Relaxed crystal structures

Mn4Rh7Ge6 (Im-3m), relaxed in r2SCAN:
{"group": "Im-3m", "cell": {"a": 7.99}, "sites": [["Mn", "8c", 0.25, 0.25, 0.25], ["Rh", "2a", 0, 0, 0], ["Rh", "12d", 0.25, 0, 0.5], ["Ge", "12e", 0.3108, 0, 0]]}

La4Rh6Pd7 (Im-3m), relaxed in r2SCAN:
{"group": "Im-3m", "cell": {"a": 8.565}, "sites": [["La", "8c", 0.25, 0.25, 0.25], ["Pd", "2a", 0, 0, 0], ["Rh", "12d", 0.25, 0, 0.5], ["Pd", "12e", 0.3089, 0, 0]]}

La4Rh7Tl6 (Im-3m), relaxed in r2SCAN:
{"group": "Im-3m", "cell": {"a": 9.047}, "sites": [["La", "8c", 0.25, 0.25, 0.25], ["Rh", "2a", 0, 0, 0], ["Rh", "12d", 0.25, 0, 0.5], ["Tl", "12e", 0.3169, 0, 0]]}

Th4Rh6Pd7 (Im-3m), relaxed in r2SCAN:
{"group": "Im-3m", "cell": {"a": 8.502}, "sites": [["Th", "8c", 0.25, 0.25, 0.25], ["Pd", "2a", 0, 0, 0], ["Rh", "12d", 0.25, 0, 0.5], ["Pd", "12e", 0.3037, 0, 0]]}

Ac4Rh6Pd7 (Im-3m), relaxed in r2SCAN:
{"group": "Im-3m", "cell": {"a": 8.716}, "sites": [["Ac", "8c", 0.25, 0.25, 0.25], ["Pd", "2a", 0, 0, 0], ["Rh", "12d", 0.25, 0, 0.5], ["Pd", "12e", 0.3143, 0, 0]]}
